Relaxed point defects in Ge2SiAs3 (C2/m)

Each is one defect in a periodic cell, named by the atoms that it adds and removes. Nearby atoms may have rearranged, and its site needn't be the most stable one. Unless it was free, the lattice is the bulk crystal's, which may come from another functional.

Ge in place of one Si atom (As24Ge17Si7, charge +2), relaxed in r2SCAN+rVV10:
48
Lattice="-8.0372 5.6118 -0.5766 -3.0021 3.7412 9.1254 8.0372 9.3531 0.5766" pbc="T T T"
As -5.649 7.499 -0.028
Ge -7.186 5.621 0.299
As 2.4 13.092 0.546
As 2.406 5.622 0.563
As 2.409 9.36 0.559
Ge 0.841 3.766 0.877
Ge 0.85 7.5 0.876
Ge 0.846 11.233 0.872
Ge -5.043 7.472 2.343
As -3.518 5.617 2.712
As -3.542 9.356 2.802
As -3.544 13.097 2.799
Ge 2.988 5.602 2.942
Ge 2.991 9.346 2.939
Ge 2.998 13.086 2.92
As -0.379 7.51 3.048
As -0.375 11.253 3.047
As -0.376 14.99 3.048
As -0.378 3.763 3.051
Si -7.231 7.499 3.387
As 4.501 11.227 3.377
Si 0.796 5.632 3.968
Si 0.799 9.376 3.966
Si 0.809 13.118 3.96
Ge -3.794 5.588 5.126
Si -3.798 9.341 5.157
Si -3.81 13.072 5.15
As -7.51 7.485 5.74
Si 4.246 11.188 5.732
As -2.589 3.669 6.092
As -2.594 7.497 6.094
As -2.633 11.208 6.075
As -2.628 14.924 6.077
Ge -6.024 5.619 6.196
Ge -5.995 9.362 6.178
As 0.534 5.608 6.319
As 0.538 9.355 6.319
As 0.532 13.081 6.313
Ge 2.036 7.492 6.757
Ge 2.05 11.236 6.758
Ge -3.856 7.48 8.243
Ge -3.861 11.209 8.249
Ge -3.864 14.946 8.247
As -5.4 5.603 8.559
As -5.42 9.348 8.56
As -5.42 13.085 8.561
Ge 4.188 13.067 8.82
As 2.621 11.216 9.14

Ge in place of one Si atom (As24Ge17Si7, charge -2), relaxed in r2SCAN+rVV10:
48
Lattice="-8.0372 5.6118 -0.5766 -3.0021 3.7412 9.1254 8.0372 9.3531 0.5766" pbc="T T T"
As -5.663 7.493 -0.071
Ge -7.183 5.601 0.3
As 2.406 13.079 0.511
As 2.392 5.608 0.555
As 2.408 9.356 0.558
Ge 0.826 3.75 0.881
Ge 0.844 7.49 0.877
Ge 0.852 11.225 0.886
Ge -4.969 7.455 2.3
Ge -5.006 11.211 2.364
As -3.38 5.601 2.582
As -3.458 9.343 2.741
As -3.471 13.081 2.766
Ge 3.077 13.101 2.889
Ge 3.032 9.348 2.951
As -0.309 3.699 3.095
As -0.333 7.47 3.074
As -0.299 11.24 3.093
As -0.289 14.944 3.093
As 4.585 11.206 3.34
Si -7.106 7.434 3.438
Si 0.864 5.579 3.986
Si 0.862 9.331 3.99
Si 0.937 13.086 4.017
Ge -3.994 5.61 5.028
Si -3.91 9.326 5.104
Si -3.876 13.078 5.124
Si 4.144 11.22 5.703
As -7.635 7.473 5.769
As -2.708 11.18 6.032
As -2.698 14.942 6.043
As -2.708 3.713 6.056
As -2.713 7.468 6.053
Ge -6.063 9.32 6.168
Ge -6.122 5.587 6.278
As 0.447 5.594 6.331
As 0.456 9.326 6.343
As 0.422 13.047 6.357
Ge 1.992 7.451 6.741
Ge 1.986 11.199 6.761
Ge -3.912 7.454 8.242
Ge -3.888 11.168 8.231
Ge -3.878 14.915 8.241
As -5.47 9.323 8.584
As -5.433 13.047 8.564
As -5.44 5.573 8.672
Ge 4.144 13.054 8.823
As 2.604 11.177 9.158

As in place of one Ge atom (As25Ge15Si8, charge -1), relaxed in r2SCAN+rVV10:
48
Lattice="-8.0372 5.6118 -0.5766 -3.0021 3.7412 9.1254 8.0372 9.3531 0.5766" pbc="T T T"
As -5.768 7.396 0.051
As -7.199 5.403 0.331
As 2.506 9.228 0.547
As 2.877 12.942 0.507
As 2.313 5.488 0.597
Ge 1.101 11.231 0.784
Ge 0.679 3.655 0.934
Ge 0.856 7.445 0.889
Ge -5.148 7.456 2.43
As -3.593 9.312 2.819
As -3.498 13.012 2.763
As -3.543 5.66 2.86
Ge 3.079 9.32 2.937
As -0.236 11.236 2.904
Ge 3.093 13.074 2.927
Ge 2.934 5.575 2.978
As -0.48 3.775 3.131
As -0.363 7.536 3.054
As -0.469 14.977 3.12
Si -7.336 7.498 3.422
As 4.62 11.175 3.391
Si 0.894 9.375 3.924
Si 0.869 13.113 3.883
Si 0.763 5.634 3.996
Si -3.764 13.088 5.126
Si -3.862 5.61 5.217
Si -3.887 9.348 5.185
Si 4.311 11.228 5.723
As -7.627 7.542 5.758
As -2.592 3.766 6.048
As -2.622 11.183 6.047
As -2.543 14.95 6.013
Ge -5.933 13.138 6.145
Ge -6.089 5.641 6.155
As -2.751 7.488 6.191
Ge -6.071 9.391 6.179
As 0.544 13.056 6.241
As 0.586 9.395 6.287
As 0.506 5.699 6.359
Ge 2.131 11.248 6.712
Ge -3.831 11.25 8.219
Ge -3.707 15.043 8.211
Ge -4.069 7.476 8.313
As -5.307 13.186 8.529
As -5.76 5.689 8.571
As -5.486 9.471 8.564
Ge 4.151 13.294 8.822
As 2.715 11.269 9.092

As in place of one Ge atom (As25Ge15Si8, charge -3), loosely relaxed in r2SCAN+rVV10:
48
Lattice="-8.0372 5.6118 -0.5766 -3.0021 3.7412 9.1254 8.0372 9.3531 0.5766" pbc="T T T"
As -5.513 7.605 -0.137
As -6.953 5.566 0.332
As 2.688 12.951 0.502
As 2.386 5.568 0.576
As 2.462 9.344 0.578
Ge 0.823 3.696 0.9
Ge 0.895 7.483 0.922
Ge 0.946 11.25 0.878
Ge -5.092 7.441 2.338
Ge -5.025 11.195 2.39
As -3.468 5.621 2.788
As -3.532 9.305 2.802
As -3.454 13.046 2.782
Ge 3.012 13.118 2.945
Ge 3.066 9.335 2.973
As -0.353 3.754 3.13
As -0.308 7.493 3.109
As -0.282 11.234 3.07
As -0.58 14.984 3.309
As 4.559 11.234 3.385
Si -7.27 7.434 3.476
Si 0.869 5.603 4.035
Si 0.898 9.358 4.021
Si 0.815 13.16 3.993
Si -3.888 5.63 5.127
Si -3.789 13.111 5.141
Si -3.919 9.356 5.154
Si 4.266 11.216 5.731
As -7.608 7.507 5.827
As -2.627 3.777 6
As -2.514 14.964 6.005
As -2.718 7.495 6.082
As -2.665 11.183 6.064
Ge -6.048 5.611 6.207
Ge -6.075 9.378 6.224
Ge -5.955 13.115 6.214
As 0.48 5.684 6.408
As 0.541 9.368 6.383
As 0.526 13.052 6.36
Ge 2.105 11.226 6.801
Ge -3.783 14.993 8.224
Ge -3.94 7.469 8.279
Ge -3.833 11.222 8.27
As -5.45 5.539 8.597
As -5.445 9.401 8.615
As -5.349 13.106 8.61
Ge 4.307 13.132 8.833
As 2.711 11.271 9.192

As in place of one Ge atom (As25Ge15Si8, charge -5), relaxed in r2SCAN+rVV10:
48
Lattice="-8.0372 5.6118 -0.5766 -3.0021 3.7412 9.1254 8.0372 9.3531 0.5766" pbc="T T T"
As 2.346 5.406 0.548
As -6.95 6.083 0.467
As 2.408 9.293 0.574
As 2.437 13.161 0.626
Ge 0.942 11.25 0.838
Ge 0.917 3.324 0.91
Ge 0.835 7.385 0.873
Ge -5.075 7.412 2.2
Ge -5.047 11.152 2.328
As -3.501 13.036 2.767
As -3.469 5.613 2.869
As -3.553 9.295 2.851
Ge 3.036 9.327 2.947
As -0.3 11.215 3.022
Ge 3.04 13.123 2.974
As -0.326 7.443 3.099
As -0.343 14.967 3.119
As -0.315 3.703 3.176
As 4.548 11.222 3.357
Si -7.135 7.463 3.558
Si 0.876 5.564 4.023
Si 0.86 9.327 3.964
Si 0.862 13.087 3.967
Si -3.82 13.142 5.142
Si -3.869 5.68 5.173
Si -3.996 9.336 5.182
Si 4.327 11.256 5.727
As -7.673 7.435 5.9
As -2.491 14.992 5.966
As -2.608 3.821 6.072
As -2.727 7.532 6.11
Ge -6.159 9.346 6.247
As -2.814 11.199 6.161
Ge -6.027 5.629 6.254
As 0.53 9.405 6.308
As 0.582 13.047 6.343
As 0.446 5.696 6.382
Ge 2.042 7.527 6.769
Ge 2.154 11.214 6.765
Ge -3.743 14.816 8.153
Ge -3.9 7.616 8.38
Ge -4.057 11.249 8.353
As -5.363 5.588 8.599
As -5.715 13.099 8.645
As -5.773 9.48 8.655
As -7.66 11.453 8.754
Ge 4.338 13.124 8.929
As 2.836 11.179 9.121

As in place of one Ge atom (As25Ge15Si8, charge -7), loosely relaxed in r2SCAN+rVV10:
48
Lattice="-8.0372 5.6118 -0.5766 -3.0021 3.7412 9.1254 8.0372 9.3531 0.5766" pbc="T T T"
As -5.344 3.841 0.087
As 2.429 5.357 0.538
As -6.82 5.799 0.538
As 2.44 9.255 0.56
Ge 0.848 7.337 0.809
Ge 1.023 11.298 0.759
Ge 0.981 3.303 0.886
Ge -5.066 7.353 2.148
Ge -5 11.129 2.326
As -3.487 13.035 2.765
As -3.432 5.605 2.921
As -3.507 9.281 2.875
Ge 3.059 9.318 2.924
As -0.227 11.229 2.979
Ge 3.12 13.094 3.016
As -0.278 3.697 3.133
As -0.281 7.446 3.052
As -0.279 14.936 3.162
As 4.608 11.162 3.419
Si -7.098 7.467 3.542
Si 0.881 9.339 3.921
Si 0.897 5.569 3.985
Si 0.921 13.074 3.994
Si -3.847 13.189 5.134
Si -3.921 5.695 5.209
Si -4.006 9.364 5.177
Si 4.279 11.262 5.748
As -7.73 7.506 5.841
As -2.51 15.035 5.957
As -2.728 3.837 6.127
As -2.775 7.553 6.141
As -2.846 11.244 6.146
Ge -6.171 9.387 6.239
As 0.497 9.429 6.243
Ge -6.096 5.695 6.261
As 0.434 5.724 6.317
As 0.563 13.068 6.346
Ge 2.018 7.572 6.791
Ge 2.11 11.199 6.784
Ge -3.779 14.742 8.139
Ge -4.101 11.384 8.349
Ge -3.909 7.634 8.413
As -5.516 5.707 8.607
As -5.71 9.502 8.627
As -5.969 13.102 8.698
As -7.692 11.386 8.78
Ge 4.207 13.131 9.044
As 2.729 11.09 9.108

As in place of one Ge atom (As25Ge15Si8, charge -4, atomic moments summing to 0.4 μB), loosely relaxed in r2SCAN+rVV10:
48
Lattice="-8.0372 5.6118 -0.5766 -3.0021 3.7412 9.1254 8.0372 9.3531 0.5766" pbc="T T T"
As -4.716 7.681 -0.222
As -7.066 5.949 0.376
As 2.326 5.448 0.607
As 2.395 9.284 0.599
As 2.397 13.139 0.595
Ge 0.926 3.339 0.892
Ge 0.802 7.4 0.908
Ge 0.905 11.221 0.85
Ge -4.964 7.477 2.258
Ge -5.077 11.174 2.383
As -3.428 5.598 2.838
As -3.544 13.049 2.819
As -3.514 9.368 2.904
Ge 3.044 13.127 2.944
Ge 3.005 9.335 2.972
As -0.319 11.222 3.047
As -0.366 3.718 3.126
As -0.371 7.47 3.123
As -0.368 14.937 3.069
As 4.538 11.217 3.337
Si -7.163 7.471 3.395
Si 0.807 5.577 4.01
Si 0.835 9.338 3.996
Si 0.868 13.085 3.957
Si -3.788 5.656 5.163
Si -3.909 9.368 5.239
Si -3.822 13.152 5.202
Si 4.333 11.249 5.714
As -7.552 7.438 5.765
As -2.475 14.999 5.973
As -2.562 3.789 6.07
As -2.67 7.528 6.112
Ge -5.959 5.622 6.193
Ge -6.103 9.363 6.223
As -2.773 11.235 6.228
As 0.459 5.678 6.345
As 0.528 9.418 6.348
As 0.602 13.072 6.33
Ge 2.023 7.521 6.816
Ge 2.157 11.219 6.754
Ge -3.762 14.799 8.146
Ge -3.877 7.613 8.352
Ge -4.071 11.229 8.384
As -5.384 5.624 8.56
As -5.742 9.416 8.635
As -5.737 13.062 8.693
Ge 4.271 13.13 8.872
As 2.819 11.171 9.118

As in place of one Ge atom (As25Ge15Si8, charge -6, atomic moments summing to 0.5 μB), relaxed in r2SCAN+rVV10:
48
Lattice="-8.0372 5.6118 -0.5766 -3.0021 3.7412 9.1254 8.0372 9.3531 0.5766" pbc="T T T"
As 2.38 5.405 0.546
As -6.933 5.917 0.516
As 2.424 9.291 0.57
As 2.521 13.199 0.657
Ge 0.84 7.38 0.844
Ge 0.96 11.278 0.809
Ge 0.968 3.323 0.901
Ge -5.069 7.395 2.171
Ge -5.022 11.152 2.328
As -3.489 13.043 2.765
As -3.451 5.616 2.884
As -3.529 9.296 2.861
Ge 3.046 9.327 2.937
As -0.273 11.225 3.024
Ge 3.072 13.119 3
As -0.301 7.444 3.079
As -0.294 3.695 3.164
As -0.31 14.954 3.165
As 4.573 11.202 3.371
Si -7.102 7.468 3.564
Si 0.869 9.335 3.947
Si 0.886 5.565 4.005
Si 0.889 13.081 3.996
Si -3.83 13.169 5.138
Si -3.893 5.694 5.181
Si -4.003 9.355 5.178
Si 4.305 11.257 5.721
As -7.696 7.467 5.886
As -2.493 15.02 5.946
As -2.661 3.83 6.068
As -2.747 7.549 6.114
Ge -6.165 9.367 6.245
As -2.829 11.223 6.152
Ge -6.052 5.655 6.264
As 0.442 5.714 6.349
As 0.513 9.415 6.279
As 0.57 13.057 6.355
Ge 2.035 7.551 6.785
Ge 2.135 11.203 6.763
Ge -3.758 14.763 8.131
Ge -3.889 7.616 8.391
Ge -4.08 11.303 8.351
As -5.396 5.615 8.606
As -5.729 9.465 8.638
As -5.845 13.071 8.679
As -7.686 11.437 8.766
Ge 4.282 13.088 8.951
As 2.774 11.118 9.101

As in place of one Si atom (As25Ge16Si7, charge -1), relaxed in r2SCAN+rVV10:
48
Lattice="-8.0372 5.6118 -0.5766 -3.0021 3.7412 9.1254 8.0372 9.3531 0.5766" pbc="T T T"
As -5.666 7.517 -0.081
Ge -7.185 5.626 0.301
As 2.391 13.093 0.512
As 2.411 5.619 0.573
As 2.407 9.363 0.589
Ge 0.826 3.774 0.885
Ge 0.846 7.491 0.879
Ge 0.847 11.239 0.898
Ge -4.872 7.427 2.251
As -3.229 5.612 2.366
Ge -4.993 11.225 2.378
As -3.428 9.361 2.724
As -3.477 13.111 2.796
Ge 3.16 13.17 2.846
Ge 3.035 9.38 2.978
As -0.282 3.687 3.103
As -0.345 7.491 3.058
As -0.27 11.291 3.111
As -0.269 14.963 3.093
Si -7.032 7.426 3.402
As 4.58 11.236 3.406
Si 0.858 5.598 3.959
Si 0.851 9.35 3.972
Si 1.003 13.139 3.998
As -4.16 5.629 5.018
Si -3.859 9.335 5.083
Si -3.807 13.101 5.153
As -7.577 7.497 5.72
Si 4.137 11.251 5.759
As -2.653 11.179 6.046
As -2.792 3.819 6.087
As -2.785 7.398 6.064
Ge -6.01 9.342 6.107
Ge -5.997 13.062 6.141
As -2.658 14.99 6.083
As 0.494 5.604 6.297
As 0.494 9.308 6.326
As 0.456 13.081 6.336
Ge -6.154 5.612 6.465
Ge 1.971 11.21 6.78
Ge -3.869 11.178 8.222
Ge -3.948 7.483 8.287
Ge -3.872 14.943 8.256
As -5.504 9.368 8.544
As -5.416 13.066 8.529
As -5.456 5.615 8.835
Ge 4.098 13.094 8.877
As 2.58 11.189 9.168

As in place of one Si atom (As25Ge16Si7, charge -3), loosely relaxed in r2SCAN+rVV10:
48
Lattice="-8.0372 5.6118 -0.5766 -3.0021 3.7412 9.1254 8.0372 9.3531 0.5766" pbc="T T T"
As -5.629 7.513 0.017
Ge -7.151 5.588 0.305
As 2.367 13.011 0.396
As 2.38 5.585 0.62
As 2.406 9.34 0.564
Ge 0.785 3.735 0.884
Ge 0.825 7.477 0.899
Ge 0.826 11.186 0.886
Ge -4.987 7.435 2.403
Ge -5.074 11.193 2.426
As -3.426 5.519 2.613
Ge 3.065 13.026 2.737
As -3.522 9.36 2.816
As -3.514 13.044 2.81
Ge 3.042 9.335 2.957
As -0.363 3.715 3.113
As -0.382 7.515 3.09
As -0.282 11.267 3.123
As -0.285 14.915 3.096
As 4.588 11.188 3.338
Si -7.188 7.453 3.431
Si 0.778 5.615 4.003
Si 0.861 9.357 3.981
Si 1.005 13.114 4.025
As -4.305 4.717 4.751
Si -3.832 9.345 5.189
Si -3.826 13.101 5.165
Si 4.225 11.366 5.703
As -7.658 7.578 5.757
As -2.9 7.399 5.975
As -2.688 14.976 6.043
As -2.479 3.733 6.112
Ge -6.055 9.399 6.112
As -2.662 11.233 6.063
Ge -6.057 5.685 6.335
As 0.535 9.402 6.331
As 0.433 5.67 6.35
As 0.451 13.093 6.381
Ge 2.019 7.496 6.725
Ge 2.057 11.289 6.751
Ge -3.878 7.506 8.169
Ge -3.882 11.204 8.227
Ge -3.863 14.936 8.218
As -5.477 9.361 8.505
As -5.434 13.08 8.54
As -5.358 5.577 8.742
Ge 4.215 13.107 8.814
As 2.663 11.234 9.13

As in place of one Si atom (As25Ge16Si7, charge -2, atomic moments summing to 0.5 μB), loosely relaxed in r2SCAN+rVV10:
48
Lattice="-8.0372 5.6118 -0.5766 -3.0021 3.7412 9.1254 8.0372 9.3531 0.5766" pbc="T T T"
As -5.627 7.509 0.028
Ge -7.151 5.598 0.31
As 2.376 13.033 0.426
As 2.376 5.602 0.617
As 2.399 9.334 0.581
Ge 0.797 3.745 0.882
Ge 0.815 7.483 0.904
Ge 0.83 11.198 0.876
Ge -4.999 7.463 2.412
Ge -5.073 11.21 2.423
As -3.449 5.562 2.64
As -3.521 9.371 2.822
Ge 3.057 13.046 2.775
As -3.517 13.062 2.803
Ge 3.02 9.339 2.97
As -0.371 3.719 3.093
As -0.386 7.509 3.089
As -0.316 11.259 3.088
As -0.306 14.922 3.079
As 4.574 11.194 3.34
Si -7.196 7.457 3.412
Si 0.779 5.608 4
Si 0.837 9.361 3.981
Si 0.96 13.091 3.997
As -4.307 4.748 4.807
Si -3.8 9.346 5.199
Si -3.824 13.099 5.16
Si 4.228 11.337 5.714
As -7.597 7.544 5.754
As -2.812 7.425 5.994
As -2.669 14.964 6.032
As -2.505 3.732 6.127
Ge -6.019 9.388 6.118
As -2.651 11.241 6.076
Ge -6.101 5.631 6.319
As 0.523 9.385 6.334
As 0.454 5.647 6.352
As 0.432 13.067 6.355
Ge 2.022 7.49 6.718
Ge 2.051 11.267 6.743
Ge -3.85 7.507 8.158
Ge -3.879 11.209 8.23
Ge -3.855 14.937 8.208
As -5.452 9.349 8.515
As -5.43 13.092 8.531
As -5.364 5.59 8.678
Ge 4.211 13.088 8.826
As 2.652 11.221 9.125

Ge in place of one As atom (As59Ge41Si20, charge -1), relaxed in r2SCAN+rVV10:
120
Lattice="-5.0351 9.3531 -9.702 -5.0351 -9.3531 -9.702 -16.0745 0 -1.1532" pbc="T T T"
Ge -25.31 -0.005 -19.662
As -15.708 -0.004 -19.377
Ge -23.174 -1.863 -17.574
Ge -23.174 1.862 -17.574
As -21.65 0.001 -17.151
Ge -15.125 0 -16.997
As -18.488 -1.871 -16.897
As -18.489 1.869 -16.896
As -13.594 -1.87 -16.611
As -13.594 1.873 -16.612
As -10.444 0 -16.334
Si -17.289 -3.741 -15.988
Si -17.293 0 -15.982
Si -17.288 3.739 -15.985
Si -9.267 -1.878 -15.408
Si -9.267 1.879 -15.409
Si -21.93 -3.722 -14.812
Si -21.991 0 -14.792
Si -21.935 3.722 -14.811
Si -13.875 -1.873 -14.254
Si -13.875 1.873 -14.256
As -20.737 -5.607 -13.923
As -20.765 -1.854 -13.878
As -20.767 1.858 -13.876
As -20.741 5.606 -13.919
As -17.573 -3.741 -13.631
As -17.576 -0.001 -13.626
As -17.572 3.739 -13.629
As -12.684 -3.745 -13.337
As -12.678 0.001 -13.347
As -12.683 3.747 -13.34
Ge -16.046 -5.614 -13.239
Ge -16.041 -1.868 -13.239
Ge -16.04 1.869 -13.239
Ge -16.044 5.614 -13.24
As -9.549 -5.611 -13.057
As -9.564 -1.877 -13.066
As -9.565 1.872 -13.067
As -9.552 5.611 -13.057
Ge -8.027 -3.735 -12.653
Ge -8.032 3.734 -12.652
Ge -8.062 -0.001 -12.558
Ge -13.902 -7.478 -11.158
Ge -13.899 -3.741 -11.163
Ge -13.88 0.005 -11.168
Ge -13.896 3.752 -11.166
Ge -13.9 7.489 -11.16
As -15.467 -5.611 -10.856
As -15.451 -1.863 -10.859
As -15.45 1.87 -10.859
As -15.465 5.615 -10.857
Ge -5.869 -5.608 -10.594
Ge -5.954 -1.803 -10.552
Ge -5.958 1.817 -10.552
Ge -5.876 5.616 -10.592
As -18.711 -7.487 -10.258
As -7.425 -7.484 -10.286
As -7.431 -3.758 -10.277
As -18.708 -3.74 -10.252
As -18.745 0 -10.26
As -18.711 3.737 -10.252
As -7.439 3.762 -10.275
As -18.713 7.481 -10.258
As -7.429 7.491 -10.285
Ge -7.6 0.002 -10.123
Ge -20.271 -5.614 -9.962
Ge -20.304 -1.891 -9.975
Ge -20.306 1.883 -9.976
Ge -20.276 5.604 -9.96
As -10.673 -5.619 -9.681
As -10.648 -1.884 -9.694
As -10.646 1.878 -9.694
As -10.668 5.613 -9.681
Ge -12.237 -7.49 -9.365
Ge -12.229 -3.746 -9.375
Ge -12.201 -0.006 -9.387
Ge -12.227 3.734 -9.376
Ge -12.235 7.475 -9.366
Ge -18.137 -3.746 -7.871
Ge -18.151 0.002 -7.887
Ge -18.137 3.745 -7.873
As -16.616 -5.618 -7.465
As -16.616 -1.864 -7.486
As -16.613 1.868 -7.487
As -16.615 5.619 -7.468
Ge -10.087 -5.61 -7.301
Ge -10.07 -1.87 -7.311
Ge -10.071 1.871 -7.31
Ge -10.086 5.61 -7.301
As -13.44 -3.739 -7.199
As -13.429 -0.001 -7.219
As -13.442 3.738 -7.202
As -8.548 -3.743 -6.909
As -8.54 0.002 -6.914
As -8.549 3.745 -6.907
As -5.419 -5.608 -6.641
As -5.421 -1.875 -6.626
As -5.418 1.873 -6.626
As -5.42 5.609 -6.637
Si -12.237 -1.867 -6.294
Si -12.239 1.869 -6.294
Si -4.232 -3.74 -5.709
Si -4.236 -0.001 -5.711
Si -4.231 3.741 -5.71
Si -16.893 -1.872 -5.131
Si -16.892 1.871 -5.132
Si -8.843 -3.739 -4.553
Si -8.847 0 -4.55
Si -8.844 3.739 -4.551
As -15.694 -0.001 -4.222
As -12.537 -1.869 -3.939
As -12.538 1.867 -3.938
As -7.652 -1.867 -3.631
As -7.654 1.869 -3.63
Ge -11.008 0 -3.53
As -4.51 -0.001 -3.353
Ge -2.986 -1.874 -2.963
Ge -2.984 1.874 -2.964
As -10.431 0.002 -1.146
Ge -0.833 0.005 -0.896
